Relaxed point defects in Al2GeMgN4 (Pmn21)

Each is one defect in a periodic cell, named by the atoms that it adds and removes. Nearby atoms may have rearranged, and its site needn't be the most stable one. Unless it was free, the lattice is the bulk crystal's, which may come from another functional.

N in place of one Ge atom (Al16Ge7Mg8N33, charge -4, atomic moments summing to 0.6 μB), loosely relaxed in r2SCAN+rVV10:
64
Lattice="6.3817 5.4366 -5.0698 6.3817 -5.4366 -5.0698 -6.3817 5.4366 -5.0698" pbc="T T T"
N 6.409 4.341 -13.287
Al 4.774 3.627 -12.624
Al 8.042 3.63 -12.644
Ge 3.178 6.356 -12.601
N 1.577 3.508 -10.899
N 9.604 1.071 -10.76
N 7.938 3.619 -10.753
N 1.538 9.062 -10.788
N 6.418 0.982 -10.683
N 3.245 1.069 -10.747
N 4.91 3.614 -10.744
N 3.194 6.482 -10.737
Al 1.605 1.902 -10.155
Mg 3.085 4.507 -10.177
Al 4.857 1.819 -10.122
Al 7.975 1.823 -10.116
Ge 6.414 4.492 -10.108
Al 1.62 7.301 -10.116
Ge 0.033 9.881 -10.107
N 6.447 -1.038 -8.497
N 1.736 1.87 -8.262
N -1.767 7.354 -8.25
N 3.172 -0.838 -8.172
N 4.738 1.844 -8.216
N 8.081 1.841 -8.212
N 6.401 4.375 -8.232
N 1.811 7.349 -8.233
N 9.594 -0.867 -8.07
N -1.675 1.718 -8.136
N 3.242 4.576 -8.072
Mg 0.022 6.329 -8.092
Al 4.862 -1.761 -7.855
Al -1.547 3.628 -7.861
Al 7.94 -1.822 -7.616
Mg 0.068 0.897 -7.608
Ge 3.221 0.949 -7.597
Al 1.645 3.626 -7.579
Al 4.806 3.613 -7.589
Al 7.997 3.61 -7.583
N 0.057 4.44 -7.638
Ge 3.242 6.396 -7.574
Ge -3.197 6.419 -7.546
Mg 6.368 0.716 -7.347
N 4.905 -1.314 -6.107
N 3.186 1.111 -5.725
N -1.551 3.521 -5.743
N 1.623 3.531 -5.691
N 4.878 3.656 -5.714
N 6.42 -4.615 -5.501
N 0.033 0.865 -5.53
Ge 0.024 4.514 -5.468
N 6.402 1.13 -5.329
Mg -3.154 4.554 -5.176
Al -1.575 1.813 -5.092
Al 4.794 1.87 -5.069
Mg 3.192 4.548 -5.052
Mg 3.267 -0.817 -5.043
Al 1.611 1.83 -5.043
Al 4.843 -3.761 -4.927
N 4.97 -1.972 -4.9
N -1.646 1.832 -3.194
N 1.689 1.821 -3.19
N 3.147 -0.829 -2.957
Mg 0.026 0.909 -2.515

N in place of one Ge atom (Al16Ge7Mg8N33, charge -6, atomic moments summing to 0.7 μB), loosely relaxed in r2SCAN+rVV10:
64
Lattice="6.3817 5.4366 -5.0698 6.3817 -5.4366 -5.0698 -6.3817 5.4366 -5.0698" pbc="T T T"
N 6.34 4.282 -13.266
Al 4.656 3.607 -12.57
Al 7.972 3.568 -12.605
Ge 3.17 6.429 -12.627
N 1.899 3.044 -11.124
N 9.552 1.021 -10.778
N 0.938 5.643 -10.778
N 3.36 6.561 -10.787
N 1.49 8.974 -10.8
N 6.393 0.932 -10.652
N 4.841 3.592 -10.703
N 7.848 3.584 -10.739
Mg 2.773 4.586 -10.233
Al 1.676 1.68 -10.069
Al 7.962 1.811 -10.137
Ge 6.349 4.492 -10.111
Al 1.64 7.177 -10.144
Ge -0.019 9.816 -10.085
N 3.327 0.853 -10.006
Al 4.856 1.816 -10.008
N 6.324 -1.052 -8.358
N -1.725 1.851 -8.268
N 8.063 1.878 -8.261
N 1.648 1.874 -8.171
N 6.382 4.433 -8.217
N 1.753 7.293 -8.246
N -1.914 7.361 -8.219
N 9.541 -0.803 -8.089
N 4.849 1.898 -8.107
N 3.18 4.547 -8.094
Mg -0.104 6.315 -8.051
N 3.159 -0.99 -7.99
N -0.019 4.388 -7.953
Ge 3.242 0.916 -7.849
Al 7.912 -1.843 -7.685
Mg -0.038 0.88 -7.719
Al -1.586 3.647 -7.645
Al 4.777 3.647 -7.574
Al 7.995 3.634 -7.619
Al 1.535 3.651 -7.6
Ge 3.208 6.361 -7.59
Al 4.807 -1.866 -7.545
Mg 6.438 0.793 -7.383
N 3.154 1.048 -5.858
N 4.828 -1.98 -5.782
N 0.001 0.822 -5.651
N -1.499 3.525 -5.715
N 1.524 3.597 -5.713
N 4.814 3.633 -5.695
N 6.387 -4.67 -5.427
Al 1.581 1.795 -5.254
Mg 3.314 -0.897 -5.174
N 6.207 1.095 -5.176
Ge -0.022 4.526 -5.198
Al 4.801 -3.582 -5.068
Al -1.49 1.801 -5.057
Al 4.629 1.84 -5.061
Mg 3.152 4.553 -5.059
Mg -3.171 4.362 -5.009
N 1.569 1.876 -3.448
N -1.654 1.787 -3.188
N 3.17 -0.891 -3.061
Ge 2.95 1.022 -2.469
Mg 0.065 0.966 -2.45

Mg in place of one N atom (Al16Ge8Mg9N31, charge +1), loosely relaxed in r2SCAN+rVV10:
64
Lattice="6.3817 5.4366 -5.0698 6.3817 -5.4366 -5.0698 -6.3817 5.4366 -5.0698" pbc="T T T"
N 6.398 4.412 -13.319
Al 8.001 3.599 -12.67
Al 4.797 3.673 -12.658
Ge 3.219 6.436 -12.674
Al 1.393 1.757 -11.114
N 3.136 1.096 -10.755
N 9.567 1.063 -10.778
N 7.863 3.546 -10.788
N 1.544 3.594 -10.773
N 4.862 3.571 -10.774
N 3.195 6.585 -10.808
N 1.482 9.023 -10.768
N 6.381 0.867 -10.561
Mg 3.233 4.692 -10.236
Al 4.828 1.792 -10.142
Al 7.976 1.805 -10.11
Ge 6.385 4.437 -10.137
Ge 0.014 4.492 -10.067
Al 1.577 7.265 -10.131
Mg 2.597 2.441 -9.078
N 4.447 1.829 -8.261
N 6.336 4.226 -8.267
N 1.684 7.277 -8.256
N 6.375 -1.038 -8.186
N 8.072 1.839 -8.238
N -1.643 1.856 -8.239
N -0.115 4.539 -8.197
N -1.705 7.35 -8.215
N 9.609 -0.824 -8.063
N 3.116 4.525 -8.071
N 3.288 -1.077 -8.016
Al 8.015 -1.666 -7.63
Mg 6.275 0.944 -7.626
Mg 0.22 1.016 -7.649
Al -1.607 3.62 -7.575
Al 4.715 3.564 -7.559
Al 7.957 3.581 -7.568
Ge -3.1 6.335 -7.612
Mg -0.011 6.435 -7.586
Ge 3.168 6.386 -7.591
Al 4.84 -1.9 -7.541
Ge 2.924 0.669 -7.384
Al 1.388 3.723 -7.435
N 6.284 -4.648 -5.682
N 4.96 -1.903 -5.67
N 4.878 3.533 -5.699
N -1.487 3.609 -5.698
N 1.48 3.589 -5.556
N 6.387 0.862 -5.536
N 3.204 0.986 -5.496
N 0.015 0.865 -5.422
Al 4.804 -3.648 -5.05
Mg 3.216 -1.006 -5.05
Al -1.595 1.856 -5.068
Mg 3.217 4.543 -5.088
Ge 6.366 4.455 -5.057
Al 1.6 1.803 -4.96
Al 4.805 1.787 -5.028
Mg -3.204 4.528 -5.016
Ge -0.035 4.497 -4.976
N -1.727 1.825 -3.203
N 3.163 -0.903 -2.961
N 1.651 1.847 -2.944
Mg -0.15 0.734 -2.787

Mg in place of one N atom (Al16Ge8Mg9N31, charge +5), loosely relaxed in r2SCAN+rVV10:
64
Lattice="6.3817 5.4366 -5.0698 6.3817 -5.4366 -5.0698 -6.3817 5.4366 -5.0698" pbc="T T T"
N 6.358 4.375 -13.296
Al 4.767 3.608 -12.627
Al 7.93 3.576 -12.644
Al 1.402 1.706 -11.079
N 9.557 1.018 -10.8
N 7.831 3.549 -10.786
N 3.17 6.685 -10.84
N 1.444 9.032 -10.763
N 3.15 1.093 -10.729
N 1.536 3.54 -10.731
N 4.811 3.512 -10.718
N 6.434 0.795 -10.639
Mg 3.218 4.789 -10.502
Al 4.899 1.696 -10.238
Al 7.975 1.797 -10.15
Ge 6.351 4.404 -10.097
Ge 0.002 4.453 -10.098
Al 1.558 7.29 -10.125
Ge -0.03 9.902 -10.109
Mg 2.908 2.76 -9.326
N -1.688 1.874 -8.275
N 4.495 1.85 -8.276
N 8.058 1.875 -8.284
N 1.672 7.27 -8.251
N 6.351 -1.035 -8.181
N 0.02 4.327 -8.215
N 6.335 4.259 -8.242
N -1.725 7.301 -8.212
N 3.17 -0.948 -8.054
N 3.146 4.49 -8.127
N 9.581 -0.821 -7.946
Mg -0.03 6.362 -7.68
Al 4.807 -1.891 -7.554
Al 7.982 -1.717 -7.612
Mg 6.409 0.941 -7.594
Ge 9.555 1.05 -7.626
Al -1.596 3.598 -7.557
Al 7.954 3.599 -7.56
Ge -3.125 6.316 -7.589
Ge 3.162 6.412 -7.598
Mg -0.183 0.81 -7.512
Al 4.769 3.617 -7.503
Ge 3.464 0.662 -7.338
Al 1.543 4.088 -7.28
N 4.904 -1.873 -5.693
N 4.855 3.539 -5.664
N -1.481 3.61 -5.687
N 6.279 -4.632 -5.624
N 3.167 1.003 -5.592
N 1.514 3.545 -5.554
N 6.364 0.839 -5.501
N -0.022 0.84 -5.44
Al 4.776 -3.639 -5.078
Al -1.621 1.875 -5.061
Mg -3.231 4.512 -5.095
Mg 3.16 -1.037 -4.997
Al 4.811 1.811 -4.998
Ge -0.036 4.464 -4.967
Mg 3.24 4.544 -4.961
Al 1.55 1.773 -4.94
N -1.755 1.849 -3.202
N 1.64 1.82 -2.951
N 3.187 -0.905 -2.94
Mg -0.171 0.76 -2.741

Mg in place of one N atom (Al16Ge8Mg9N31, charge -1), loosely relaxed in r2SCAN+rVV10:
64
Lattice="6.3817 5.4366 -5.0698 6.3817 -5.4366 -5.0698 -6.3817 5.4366 -5.0698" pbc="T T T"
N 6.383 4.318 -13.256
Al 4.622 3.709 -12.751
Al 8.142 3.708 -12.751
Ge 3.202 6.4 -12.651
Mg 6.381 2.312 -11.968
N 1.515 3.444 -10.993
N 3.207 1.011 -10.775
N 9.558 1.01 -10.776
N 4.911 3.503 -10.849
N 7.853 3.502 -10.849
N 3.179 6.406 -10.776
N 1.474 8.951 -10.74
N 6.383 0.953 -10.485
Al 1.596 1.785 -10.179
Ge -0.003 4.217 -10.057
Mg 3.093 4.438 -10.142
Ge 6.382 4.464 -10.118
Al 1.57 7.171 -10.135
Ge 0 9.864 -10.09
Al 4.736 1.761 -10.027
Al 8.03 1.76 -10.025
N 6.382 -1.118 -8.452
N -1.707 1.878 -8.283
N 1.71 1.874 -8.283
N 6.381 4.333 -8.257
N 3.254 -0.827 -8.167
N 9.511 -0.824 -8.167
N 4.69 1.841 -8.184
N 8.074 1.842 -8.183
Mg -0.001 5.678 -8.187
N -1.634 7.305 -8.218
N 1.633 7.302 -8.217
N 3.33 4.534 -8.041
Al 4.828 -1.866 -7.753
Al 7.937 -1.864 -7.752
Mg 0.001 0.939 -7.655
Mg 6.382 0.771 -7.636
Ge 3.182 0.96 -7.58
Al 4.83 3.583 -7.551
Al -1.624 3.713 -7.629
Al 1.624 3.706 -7.627
Ge -3.154 6.34 -7.586
Ge 3.157 6.34 -7.587
Al 7.931 3.583 -7.549
N 4.867 -1.995 -5.925
N 3.205 0.967 -5.705
N -1.558 3.459 -5.717
N 1.56 3.457 -5.716
N 4.908 3.515 -5.672
N 0.001 0.816 -5.554
N 6.383 -4.645 -5.522
N 6.383 0.784 -5.502
Ge 0.002 4.456 -5.366
Mg -3.183 4.485 -5.174
Mg 3.184 4.485 -5.173
Al 4.787 -3.653 -5.109
Mg 3.29 -1 -5.07
Al -1.61 1.74 -5.072
Al 1.612 1.738 -5.07
Al 4.813 1.733 -5.065
N -1.737 1.78 -3.218
N 1.74 1.781 -3.217
N 3.048 -0.903 -2.969
Mg 0.002 0.884 -2.565

Mg in place of one N atom (Al16Ge8Mg9N31, charge -3), loosely relaxed in r2SCAN+rVV10:
64
Lattice="6.3817 5.4366 -5.0698 6.3817 -5.4366 -5.0698 -6.3817 5.4366 -5.0698" pbc="T T T"
N 6.326 4.317 -13.312
Al 7.988 3.621 -12.663
Al 4.76 3.619 -12.646
N 3.249 1.098 -10.944
N 9.574 1.055 -10.77
N 7.776 3.531 -10.778
N 4.808 3.633 -10.78
N 3.177 6.674 -10.83
N 6.508 0.782 -10.703
N 1.577 3.573 -10.733
N 1.504 9.064 -10.748
Al 4.981 1.734 -10.356
Mg 3.185 4.802 -10.367
Al 1.5 1.616 -10.232
Al 7.965 1.805 -10.118
Ge 0.045 4.459 -10.077
Ge 6.343 4.46 -10.054
Al 1.578 7.317 -10.115
Ge -0.009 9.909 -10.095
Mg 3.287 2.778 -9.146
N 5.032 2.088 -8.55
N -1.736 1.854 -8.26
N 1.7 7.245 -8.258
N 6.386 -1.048 -8.201
N 8.045 1.853 -8.242
N -0.039 4.405 -8.217
N 6.488 4.444 -8.192
N -1.581 7.337 -8.154
N 3.259 4.568 -8.121
N 9.564 -0.843 -8.037
N 3.232 -1.157 -7.945
Ge 2.125 1.215 -7.849
Mg 0.053 6.313 -7.664
Al 4.8 -1.865 -7.565
Al 7.981 -1.819 -7.573
Mg 6.286 0.917 -7.626
Ge 9.534 1.001 -7.627
Al -1.618 3.624 -7.574
Al 4.953 3.61 -7.551
Al 8.032 3.629 -7.572
Ge 3.207 6.387 -7.593
Mg -0.163 0.828 -7.51
Al 1.477 3.509 -7.498
N 4.993 -1.914 -5.692
N 4.909 3.527 -5.696
N -1.485 3.614 -5.68
N 6.276 -4.642 -5.642
N 1.504 3.598 -5.624
N 6.42 0.857 -5.52
N -0.109 0.84 -5.416
Mg 3.199 -0.945 -5.332
Al 4.802 -3.637 -5.058
Al 1.604 1.759 -5.143
Mg 3.208 4.501 -5.097
N 3.234 0.975 -5.034
Al 4.819 1.783 -4.98
Al -1.606 1.882 -5.009
Ge 0.019 4.469 -5.006
Mg -3.181 4.676 -4.879
N -1.68 1.815 -3.161
N 1.637 1.919 -3.153
N 3.205 -0.971 -3.028
Ge 3.206 0.924 -2.853
Mg 0.01 0.922 -2.628

Mg in place of one N atom (Al16Ge8Mg9N31, charge +2, atomic moments summing to 0.5 μB), relaxed in r2SCAN+rVV10:
64
Lattice="6.3817 5.4366 -5.0698 6.3817 -5.4366 -5.0698 -6.3817 5.4366 -5.0698" pbc="T T T"
N 6.388 4.396 -13.31
Al 4.792 3.646 -12.652
Al 7.981 3.585 -12.662
Ge 3.215 6.441 -12.676
Al 1.404 1.722 -11.122
N 9.567 1.046 -10.78
N 3.148 1.09 -10.755
N 7.853 3.544 -10.785
N 4.854 3.554 -10.764
N 3.19 6.608 -10.814
N 1.477 9.026 -10.77
N 1.544 3.556 -10.739
N 6.396 0.849 -10.579
Mg 3.24 4.719 -10.292
Al 4.852 1.769 -10.158
Al 7.978 1.802 -10.117
Ge 6.377 4.429 -10.126
Ge 0.009 4.478 -10.075
Al 1.572 7.271 -10.132
Ge -0.017 9.891 -10.12
Mg 2.674 2.545 -9.156
N 4.471 1.833 -8.267
N 6.342 4.244 -8.259
N 1.679 7.271 -8.256
N 6.365 -1.043 -8.181
N 8.074 1.842 -8.245
N -1.637 1.852 -8.241
N -0.06 4.454 -8.196
N -1.705 7.325 -8.226
N 3.132 4.516 -8.093
N 3.231 -1.001 -7.996
N 9.599 -0.832 -8.028
Al 8.002 -1.686 -7.614
Mg 0.136 0.948 -7.61
Mg 6.296 0.941 -7.618
Al -1.606 3.612 -7.569
Al 4.742 3.568 -7.552
Al 7.964 3.587 -7.572
Ge -3.098 6.324 -7.609
Mg -0.011 6.395 -7.611
Ge 3.161 6.391 -7.589
Al 4.802 -1.867 -7.541
Ge 2.964 0.776 -7.426
Al 1.468 3.798 -7.383
N 6.288 -4.643 -5.659
N 4.945 -1.896 -5.673
N 4.877 3.534 -5.693
N -1.492 3.614 -5.691
N 6.385 0.85 -5.525
N 3.182 1.004 -5.543
N 1.487 3.576 -5.546
N 0.002 0.86 -5.428
Al 4.798 -3.645 -5.056
Mg 3.201 -0.991 -5.073
Al -1.603 1.864 -5.062
Al 4.797 1.784 -5.038
Mg -3.216 4.529 -5.014
Ge -0.037 4.491 -4.971
Mg 3.226 4.538 -5.047
Al 1.589 1.792 -4.947
N -1.745 1.848 -3.197
N 3.177 -0.905 -2.974
N 1.649 1.834 -2.945
Mg -0.168 0.75 -2.774

Mg in place of one N atom (Al16Ge8Mg9N31, charge +4, atomic moments summing to 0.5 μB), loosely relaxed in r2SCAN+rVV10:
64
Lattice="6.3817 5.4366 -5.0698 6.3817 -5.4366 -5.0698 -6.3817 5.4366 -5.0698" pbc="T T T"
N 6.365 4.384 -13.301
Al 7.942 3.579 -12.65
Al 4.78 3.614 -12.636
Al 1.41 1.697 -11.079
N 9.559 1.02 -10.793
N 7.836 3.547 -10.785
N 3.177 6.661 -10.831
N 1.456 9.029 -10.77
N 3.159 1.087 -10.737
N 1.539 3.533 -10.728
N 4.827 3.522 -10.734
N 6.426 0.807 -10.63
Mg 3.224 4.762 -10.47
Al 4.896 1.716 -10.211
Al 7.975 1.797 -10.14
Ge 6.359 4.415 -10.107
Ge 0.006 4.452 -10.094
Al 1.563 7.283 -10.127
Ge -0.025 9.895 -10.114
Mg 2.854 2.705 -9.271
N 4.524 1.849 -8.277
N -1.672 1.859 -8.264
N 8.056 1.859 -8.27
N 1.673 7.271 -8.252
N 6.351 -1.043 -8.179
N 0.015 4.327 -8.208
N 6.345 4.27 -8.248
N -1.715 7.3 -8.222
N 3.145 4.49 -8.118
N 3.165 -0.925 -8.023
N 9.583 -0.831 -7.958
Mg -0.019 6.352 -7.668
Al 7.981 -1.717 -7.609
Mg 6.359 0.933 -7.592
Ge 9.565 1.034 -7.619
Al -1.602 3.593 -7.561
Al 7.962 3.596 -7.57
Ge -3.113 6.316 -7.592
Ge 3.157 6.404 -7.594
Al 4.78 -1.853 -7.547
Mg -0.065 0.861 -7.549
Al 4.778 3.601 -7.523
Ge 3.226 0.794 -7.406
Al 1.542 3.978 -7.298
N 4.915 -1.883 -5.684
N 4.863 3.534 -5.675
N -1.484 3.613 -5.687
N 6.28 -4.639 -5.633
N 3.164 1.012 -5.578
N 6.376 0.835 -5.497
N 1.507 3.552 -5.537
N -0.016 0.849 -5.438
Al 4.779 -3.643 -5.073
Al -1.617 1.872 -5.058
Mg -3.228 4.516 -5.061
Mg 3.175 -1.007 -5.043
Al 4.803 1.794 -5.02
Ge -0.037 4.475 -4.964
Mg 3.24 4.539 -4.976
Al 1.562 1.776 -4.93
N -1.761 1.865 -3.195
N 3.191 -0.905 -2.963
N 1.645 1.82 -2.942
Mg -0.175 0.772 -2.745

Mg in place of one N atom (Al16Ge8Mg9N31, charge -2, atomic moments summing to 0.6 μB), loosely relaxed in r2SCAN+rVV10:
64
Lattice="6.3817 5.4366 -5.0698 6.3817 -5.4366 -5.0698 -6.3817 5.4366 -5.0698" pbc="T T T"
N 6.317 4.291 -13.311
Al 4.762 3.575 -12.652
Al 7.993 3.641 -12.66
N 3.275 1.1 -10.902
N 9.582 1.045 -10.769
N 7.799 3.542 -10.772
N 4.823 3.602 -10.776
N 3.18 6.686 -10.83
N 1.501 9.064 -10.762
N 6.517 0.784 -10.707
N 1.574 3.533 -10.737
Mg 3.185 4.793 -10.452
Al 1.495 1.6 -10.285
Al 5.018 1.73 -10.297
Al 7.984 1.806 -10.13
Ge 0.053 4.444 -10.077
Ge 6.349 4.46 -10.054
Al 1.578 7.321 -10.106
Ge -0.011 9.908 -10.095
Mg 3.268 2.792 -9.192
N 4.953 2.05 -8.494
N -1.71 1.856 -8.264
N 8.043 1.861 -8.251
N 6.386 -1.052 -8.195
N 0.021 4.343 -8.209
N 6.467 4.433 -8.195
N -1.616 7.292 -8.197
N 1.704 7.27 -8.244
N 3.248 4.565 -8.122
N 3.201 -1.035 -7.999
N 9.565 -0.843 -7.991
Ge 2.088 1.195 -7.877
Mg 0.053 6.298 -7.688
Al 4.761 -1.8 -7.561
Al 7.974 -1.836 -7.579
Mg 6.284 0.918 -7.603
Ge 9.539 1.02 -7.628
Al -1.591 3.617 -7.576
Al 8.023 3.633 -7.579
Ge 3.203 6.388 -7.592
Mg -0.199 0.769 -7.47
Al 1.578 3.56 -7.455
Al 4.934 3.605 -7.539
N 6.269 -4.638 -5.655
N 4.968 -1.891 -5.686
N 4.908 3.535 -5.687
N -1.474 3.621 -5.69
N 1.518 3.595 -5.597
N 6.431 0.842 -5.499
N -0.111 0.85 -5.397
N 3.222 1.012 -5.323
Mg 3.195 -0.915 -5.239
Al 4.798 -3.63 -5.072
Al 1.617 1.757 -5.111
Mg 3.224 4.503 -5.051
Al 4.787 1.765 -5.025
Al -1.613 1.896 -4.999
Ge 0.025 4.47 -4.999
Mg -3.18 4.638 -4.937
N -1.706 1.87 -3.148
N 1.676 1.878 -3.142
N 3.219 -0.937 -3.016
Ge 3.218 0.923 -2.68
Mg -0.017 0.928 -2.649

Al in place of one N atom (Al17Ge8Mg8N31, charge +2), loosely relaxed in r2SCAN+rVV10:
64
Lattice="6.3817 5.4366 -5.0698 6.3817 -5.4366 -5.0698 -6.3817 5.4366 -5.0698" pbc="T T T"
N 6.396 4.399 -13.318
Al 7.972 3.562 -12.664
Al 4.783 3.674 -12.664
Ge 3.221 6.425 -12.669
Al 1.354 1.856 -11.102
N 1.499 3.683 -10.871
N 9.566 1.096 -10.767
N 4.862 3.593 -10.783
N 7.859 3.559 -10.782
N 3.194 6.544 -10.802
N 1.483 9.023 -10.757
N 3.089 1.138 -10.673
N 6.378 0.869 -10.578
Al 4.843 1.83 -10.177
Mg 3.197 4.629 -10.17
Al 7.971 1.814 -10.107
Ge 6.38 4.445 -10.13
Ge 0.002 4.514 -10.109
Al 1.58 7.256 -10.141
Ge -0.012 9.9 -10.127
Al 2.592 2.081 -8.966
N 6.374 -1.022 -8.251
N 4.4 1.859 -8.28
N 6.349 4.233 -8.261
N 1.68 7.267 -8.263
N 8.08 1.848 -8.234
N -1.633 1.864 -8.232
N -0.048 4.461 -8.228
N -1.71 7.33 -8.181
N 9.617 -0.818 -8.12
N 3.26 -1.082 -7.999
N 3.201 4.628 -8.032
Al 8.013 -1.623 -7.675
Al 4.853 -1.882 -7.557
Mg 0.125 0.935 -7.604
Mg 6.283 0.953 -7.644
Al -1.585 3.62 -7.568
Al 4.726 3.598 -7.556
Al 7.963 3.583 -7.55
Al 1.547 3.803 -7.557
Ge -3.135 6.351 -7.6
Mg -0.005 6.391 -7.606
Ge 3.191 6.454 -7.572
Ge 2.963 0.591 -7.265
N 6.293 -4.626 -5.664
N 4.946 -1.889 -5.682
N 1.486 3.548 -5.68
N 4.882 3.532 -5.695
N -1.495 3.603 -5.704
N 6.364 0.885 -5.541
N 0.016 0.868 -5.439
N 3.203 0.958 -5.442
Al -1.605 1.845 -5.072
Mg 3.212 4.556 -5.136
Al 4.802 -3.635 -5.045
Mg 3.211 -1.047 -4.987
Al 1.586 1.807 -4.953
Al 4.805 1.8 -5.003
Mg -3.206 4.513 -5.018
Ge -0.021 4.482 -5.041
N -1.707 1.855 -3.208
N 3.176 -0.889 -2.912
N 1.646 1.867 -2.947
Mg -0.151 0.74 -2.763

Al in place of one N atom (Al17Ge8Mg8N31, charge +4), loosely relaxed in r2SCAN+rVV10:
64
Lattice="6.3817 5.4366 -5.0698 6.3817 -5.4366 -5.0698 -6.3817 5.4366 -5.0698" pbc="T T T"
N 6.357 4.382 -13.288
Al 4.784 3.602 -12.636
Al 7.949 3.591 -12.649
Al 1.408 1.675 -11.015
N 9.562 1.002 -10.809
N 7.821 3.543 -10.78
N 3.174 6.705 -10.845
N 1.456 9.045 -10.765
N 3.174 1.126 -10.683
N 4.794 3.502 -10.709
N 6.459 0.79 -10.632
N 1.611 3.501 -10.64
Mg 3.237 4.814 -10.567
Al 4.952 1.684 -10.215
Al 7.985 1.794 -10.144
Ge 0.015 4.441 -10.057
Ge 6.353 4.422 -10.093
Al 1.556 7.296 -10.129
Ge -0.035 9.889 -10.101
Al 3.004 2.757 -9.335
N -1.676 1.867 -8.274
N 4.494 1.896 -8.332
N 8.04 1.866 -8.272
N 1.674 7.275 -8.256
N 6.361 -1.052 -8.175
N 0.017 4.313 -8.187
N 6.347 4.29 -8.237
N 3.147 4.41 -8.168
N -1.7 7.285 -8.209
N 3.148 -0.868 -7.991
N 9.577 -0.83 -7.925
Mg 0.013 6.312 -7.662
Al 4.751 -1.818 -7.551
Al 7.98 -1.736 -7.595
Mg -0.033 0.885 -7.577
Mg 6.321 0.93 -7.602
Ge 9.56 1.058 -7.634
Al -1.608 3.602 -7.557
Al 7.961 3.608 -7.568
Ge -3.111 6.327 -7.583
Ge 3.147 6.383 -7.613
Ge 3.02 0.924 -7.475
Al 4.8 3.597 -7.509
Al 1.547 3.754 -7.357
N 4.94 -1.887 -5.688
N 4.86 3.52 -5.665
N -1.488 3.63 -5.679
N 6.27 -4.649 -5.624
N 3.154 1.029 -5.6
N 6.385 0.819 -5.498
N 1.509 3.526 -5.544
N -0.03 0.848 -5.436
Al 4.776 -3.644 -5.083
Mg 3.182 -0.973 -5.087
Al -1.616 1.888 -5.053
Al 4.787 1.766 -5.027
Mg -3.229 4.523 -5.017
Ge -0.01 4.459 -4.974
Mg 3.223 4.523 -4.981
Al 1.565 1.759 -4.92
N -1.774 1.875 -3.191
N 3.188 -0.888 -2.96
N 1.644 1.816 -2.905
Mg -0.187 0.79 -2.722

Al in place of one N atom (Al17Ge8Mg8N31, charge +6), loosely relaxed in r2SCAN+rVV10:
64
Lattice="6.3817 5.4366 -5.0698 6.3817 -5.4366 -5.0698 -6.3817 5.4366 -5.0698" pbc="T T T"
N 6.341 4.37 -13.274
Al 4.762 3.593 -12.626
Al 7.92 3.576 -12.638
Al 1.403 1.684 -11
N 3.164 6.777 -10.871
N 9.56 1 -10.82
N 7.798 3.548 -10.781
N 1.426 9.054 -10.755
N 6.475 0.764 -10.651
N 3.161 1.137 -10.671
N 4.735 3.479 -10.671
Mg 3.202 4.893 -10.704
N 1.617 3.512 -10.645
Al 4.953 1.617 -10.259
Al 7.981 1.794 -10.166
Ge 0.014 4.446 -10.068
Ge 6.33 4.404 -10.073
Al 1.547 7.315 -10.125
Ge -0.049 9.899 -10.087
Al 3.147 2.916 -9.503
N -1.689 1.894 -8.293
N 4.406 1.896 -8.329
N 8.036 1.895 -8.304
N 1.67 7.271 -8.256
N 6.366 -1.045 -8.172
N 0.019 4.318 -8.202
N 6.315 4.262 -8.225
N 3.144 4.408 -8.189
N -1.721 7.286 -8.19
N 3.164 -0.946 -8.046
N 9.572 -0.802 -7.894
Ge 9.546 1.108 -7.659
Mg -0.011 6.336 -7.686
Al 4.806 -1.887 -7.553
Al 7.984 -1.748 -7.606
Mg 6.417 0.928 -7.589
Al 7.94 3.612 -7.551
Ge -3.138 6.325 -7.578
Ge 3.154 6.409 -7.619
Mg -0.192 0.817 -7.52
Al -1.6 3.608 -7.545
Al 4.768 3.616 -7.468
Ge 3.415 0.677 -7.353
Al 1.552 3.996 -7.313
N 4.933 -1.877 -5.694
N -1.472 3.629 -5.675
N 6.272 -4.642 -5.607
N 3.165 0.99 -5.595
N 1.529 3.515 -5.563
N 4.839 3.527 -5.639
N 6.374 0.828 -5.499
N -0.043 0.827 -5.441
Al 4.776 -3.641 -5.09
Al -1.619 1.892 -5.055
Mg -3.235 4.503 -5.082
Mg 3.161 -1.046 -4.997
Al 4.807 1.791 -4.988
Ge -0.004 4.441 -4.967
Al 1.544 1.749 -4.938
Mg 3.226 4.54 -4.941
N -1.758 1.846 -3.2
N 3.178 -0.893 -2.917
N 1.635 1.814 -2.929
Mg -0.174 0.766 -2.711
